Relaxed structures from a DFT study of C2H4 adsorbed on amorphous HfO2 with 6.7 OH per nm²

They can include metastable forms and reference structures, such as a clean host or a free molecule. Learned potentials proposed many of the starting structures, and made any amorphous part.

A slab (C2H18Hf28O63), relaxed in r2SCAN+rVV10 with the first 49 atoms held:
111
Lattice="11.0452 0 0 -0.3012 10.8186 0 0 0 34" pbc="T T F"
H 3.936 6.808 5
O 4.146 7.473 5.655
H 0.503 1.544 6.021
H 2.618 3.776 6.006
O 1.034 0.885 6.479
O 1.971 3.436 6.627
H 6.892 8.544 6.691
O 1.544 9.102 6.869
O 9.528 8.735 7.066
Hf 3.057 7.979 7.209
H 4.377 10.627 7.22
O 2.018 6.307 7.3
O 4.565 9.685 7.311
O 6.901 8.257 7.61
Hf -0.088 9.996 7.559
O 10.165 4.413 7.75
Hf 2.333 1.742 7.914
O 4.261 1.958 7.916
Hf 1.026 4.792 7.981
H 6.879 6.044 7.958
O 9.872 0.572 8.287
O 6.962 5.309 8.578
O 7.571 2.533 8.751
Hf 8.725 8.243 8.782
O 1.72 0.124 8.932
Hf 5.617 9.168 9.042
O 1.548 3.061 9.13
Hf 8.717 4.309 9.109
O 3.958 7.954 9.117
Hf 5.618 2.347 9.356
O 9.403 6.454 9.389
O 10.53 9.066 9.431
O 5.564 0.263 9.567
Hf 8.797 1.012 9.78
O 7.66 9.826 9.836
O 0.983 5.385 9.872
O 5.046 4.194 9.951
O 6.887 7.56 9.973
O 9.74 2.813 10.215
Hf 6.206 5.764 10.69
O 1.466 8.172 10.661
Hf 0.733 10.249 10.7
Hf -0.152 6.857 10.828
Hf 0.517 3.438 10.92
O 7.726 4.499 10.956
O 4.279 2.079 11.061
O 6.846 1.814 11.203
Hf 3.387 7.977 11.179
O 5.192 9.052 11.168
O 9.969 0.162 11.248
O 0.987 1.481 11.341
O 4.174 6.113 11.33
O 2.796 10.171 11.545
Hf 5.167 0.301 11.637
O 10.295 5.038 11.592
Hf 4.027 4 11.772
O 9.401 8.09 11.792
Hf 7.377 8.706 11.757
O 2.085 3.881 12.161
O 6.733 6.888 12.472
O 6.688 10.463 12.524
Hf 7.481 3.125 12.607
O 5.777 4.251 12.606
O 0.45 9.898 12.723
O 0.389 6.869 12.917
Hf 10.784 1.06 12.978
O 8.854 1.717 13.236
O -0.079 3.152 13.227
O 3.013 8.108 13.245
O 4.41 0.158 13.52
Hf 10.224 5.152 13.575
Hf 10.151 8.585 13.744
O 8.285 4.689 13.809
O 7.94 8.759 13.85
Hf 2.241 10.075 13.752
H 5.807 4.853 13.928
O 3.2 5.211 14.015
O 1.557 1.226 14.078
O 6.554 1.879 14.099
Hf 7.924 0.151 14.188
Hf 1.856 3.32 14.154
O 3.9 2.867 14.264
Hf 7.416 6.693 14.379
Hf 1.923 6.801 14.378
O 9.638 10.506 14.363
O 9.457 6.83 14.622
O 0.742 5.043 14.819
O 5.889 5.289 14.852
O 0.987 8.617 14.862
Hf 4.912 1.32 15.069
O 3.097 10.674 15.702
O 6.164 10.656 15.673
Hf 4.18 4.671 15.789
H 9.065 3.042 15.887
H 6.053 9.718 15.921
O 6.617 7.641 15.953
O 2.346 3.574 16.241
O 2.951 6.447 16.175
C 8.597 2.239 16.445
H 2.49 10.721 16.445
H 6.034 7.133 16.537
H 10.323 1.027 16.596
O 5.017 2.783 16.616
H 1.673 4.152 16.619
H 7.546 2.373 16.671
C 9.273 1.157 16.826
H 3.153 6.901 16.996
H 8.793 0.358 17.383
O 4.897 5.503 17.494
H 5.074 2.744 17.573
H 5.666 5.155 17.95

A slab (C2H18Hf28O63), relaxed in r2SCAN+rVV10 with the first 49 atoms held:
111
Lattice="11.0452 0 0 -0.3012 10.8186 0 0 0 34" pbc="T T F"
H 3.936 6.808 5
O 4.146 7.473 5.655
H 0.503 1.544 6.021
H 2.618 3.776 6.006
O 1.034 0.885 6.479
O 1.971 3.436 6.627
H 6.892 8.544 6.691
O 1.544 9.102 6.869
O 9.528 8.735 7.066
Hf 3.057 7.979 7.209
H 4.377 10.627 7.22
O 2.018 6.307 7.3
O 4.565 9.685 7.311
O 6.901 8.257 7.61
Hf -0.088 9.996 7.559
O 10.165 4.413 7.75
Hf 2.333 1.742 7.914
O 4.261 1.958 7.916
Hf 1.026 4.792 7.981
H 6.879 6.044 7.958
O 9.872 0.572 8.287
O 6.962 5.309 8.578
O 7.571 2.533 8.751
Hf 8.725 8.243 8.782
O 1.72 0.124 8.932
Hf 5.617 9.168 9.042
O 1.548 3.061 9.13
Hf 8.717 4.309 9.109
O 3.958 7.954 9.117
Hf 5.618 2.347 9.356
O 9.403 6.454 9.389
O 10.53 9.066 9.431
O 5.564 0.263 9.567
Hf 8.797 1.012 9.78
O 7.66 9.826 9.836
O 0.983 5.385 9.872
O 5.046 4.194 9.951
O 6.887 7.56 9.973
O 9.74 2.813 10.215
Hf 6.206 5.764 10.69
O 1.466 8.172 10.661
Hf 0.733 10.249 10.7
Hf -0.152 6.857 10.828
Hf 0.517 3.438 10.92
O 7.726 4.499 10.956
O 4.279 2.079 11.061
O 6.846 1.814 11.203
Hf 3.387 7.977 11.179
O 5.192 9.052 11.168
O 9.97 0.159 11.248
O 0.986 1.481 11.341
O 4.174 6.113 11.33
O 2.796 10.17 11.545
Hf 5.167 0.301 11.637
O 10.297 5.037 11.594
Hf 4.026 4.002 11.769
O 9.402 8.09 11.792
Hf 7.379 8.707 11.755
O 2.086 3.877 12.162
O 6.734 6.888 12.471
O 6.689 10.462 12.52
Hf 7.481 3.125 12.607
O 5.774 4.247 12.608
O 0.45 9.899 12.725
O 0.39 6.869 12.919
Hf 10.786 1.059 12.979
O 8.854 1.714 13.226
O -0.079 3.152 13.233
O 3.015 8.108 13.245
O 4.408 0.168 13.518
Hf 10.224 5.153 13.578
Hf 10.153 8.589 13.748
O 8.283 4.69 13.808
O 7.944 8.762 13.847
Hf 2.242 10.08 13.752
H 5.806 4.854 13.929
O 3.202 5.206 14.016
O 1.562 1.226 14.074
O 6.56 1.874 14.104
Hf 7.924 0.148 14.185
Hf 1.86 3.322 14.158
O 3.902 2.865 14.285
Hf 7.416 6.695 14.377
Hf 1.926 6.801 14.378
O 9.641 10.513 14.376
O 9.456 6.833 14.622
O 0.744 5.044 14.821
O 5.89 5.292 14.852
O 0.988 8.616 14.862
Hf 4.919 1.316 15.077
H 9.76 2.635 15.729
O 6.152 10.631 15.653
O 3.098 10.674 15.703
Hf 4.184 4.667 15.794
O 6.606 7.65 15.943
H 6.05 9.689 15.894
H 8.011 2.935 16.22
O 2.348 3.578 16.246
O 2.956 6.447 16.173
C 8.889 2.301 16.282
H 2.487 10.727 16.442
H 6.022 7.142 16.525
O 5.043 2.789 16.612
H 1.677 4.156 16.628
H 9.801 0.552 17.027
C 8.914 1.174 16.989
H 3.158 6.904 16.993
H 8.05 0.835 17.547
O 4.904 5.51 17.493
H 5.237 2.773 17.55
H 5.67 5.177 17.964

A slab (C2H18Hf28O63), relaxed in r2SCAN+rVV10 with the first 49 atoms held:
111
Lattice="11.0452 0 0 -0.3012 10.8186 0 0 0 34" pbc="T T F"
H 3.936 6.808 5
O 4.146 7.473 5.655
H 0.503 1.544 6.021
H 2.618 3.776 6.006
O 1.034 0.885 6.479
O 1.971 3.436 6.627
H 6.892 8.544 6.691
O 1.544 9.102 6.869
O 9.528 8.735 7.066
Hf 3.057 7.979 7.209
H 4.377 10.627 7.22
O 2.018 6.307 7.3
O 4.565 9.685 7.311
O 6.901 8.257 7.61
Hf -0.088 9.996 7.559
O 10.165 4.413 7.75
Hf 2.333 1.742 7.914
O 4.261 1.958 7.916
Hf 1.026 4.792 7.981
H 6.879 6.044 7.958
O 9.872 0.572 8.287
O 6.962 5.309 8.578
O 7.571 2.533 8.751
Hf 8.725 8.243 8.782
O 1.72 0.124 8.932
Hf 5.617 9.168 9.042
O 1.548 3.061 9.13
Hf 8.717 4.309 9.109
O 3.958 7.954 9.117
Hf 5.618 2.347 9.356
O 9.403 6.454 9.389
O 10.53 9.066 9.431
O 5.564 0.263 9.567
Hf 8.797 1.012 9.78
O 7.66 9.826 9.836
O 0.983 5.385 9.872
O 5.046 4.194 9.951
O 6.887 7.56 9.973
O 9.74 2.813 10.215
Hf 6.206 5.764 10.69
O 1.466 8.172 10.661
Hf 0.733 10.249 10.7
Hf -0.152 6.857 10.828
Hf 0.517 3.438 10.92
O 7.726 4.499 10.956
O 4.279 2.079 11.061
O 6.846 1.814 11.203
Hf 3.387 7.977 11.179
O 5.192 9.052 11.168
O 9.956 0.167 11.264
O 0.982 1.479 11.34
O 4.174 6.113 11.33
O 2.796 10.181 11.549
Hf 5.152 0.299 11.635
O 10.297 5.039 11.598
Hf 7.384 8.694 11.745
Hf 4.03 3.998 11.778
O 9.408 8.093 11.794
O 2.086 3.888 12.157
O 6.737 6.886 12.466
O 6.693 10.459 12.485
Hf 7.489 3.129 12.595
O 5.786 4.252 12.602
O 0.452 9.907 12.729
O 0.395 6.871 12.918
Hf 10.789 1.063 12.991
O -0.07 3.154 13.225
O 3.019 8.115 13.241
O 8.861 1.729 13.271
O 4.442 0.14 13.532
Hf 10.236 5.153 13.585
O 8.291 4.695 13.809
Hf 10.162 8.598 13.754
O 7.939 8.762 13.84
Hf 2.252 10.089 13.762
H 5.81 4.871 13.909
O 3.213 5.215 14.012
Hf 7.91 0.129 14.14
O 1.568 1.226 14.071
O 6.563 1.872 14.08
O 3.897 2.856 14.224
Hf 1.865 3.328 14.152
Hf 7.435 6.695 14.379
Hf 1.933 6.806 14.373
O 9.627 10.52 14.395
O 9.474 6.838 14.62
O 0.761 5.041 14.822
O 5.895 5.312 14.831
O 0.997 8.627 14.858
Hf 4.921 1.357 15.07
O 3.115 10.712 15.709
O 6.252 10.739 15.72
H 8.262 3.079 15.762
Hf 4.204 4.703 15.794
O 6.702 7.592 16.003
H 6.146 9.828 16.044
O 2.411 3.553 16.229
O 2.966 6.479 16.162
H 2.512 10.779 16.454
O 5.138 2.866 16.56
H 6.11 7.092 16.587
H 1.738 4.077 16.678
C 8.42 3.063 16.836
H 5.984 2.989 17.011
H 3.16 6.932 16.986
H 7.91 5.093 17.119
H 8.745 2.131 17.287
O 4.917 5.577 17.477
C 8.226 4.156 17.567
H 5.516 5.123 18.073
H 8.39 4.164 18.639
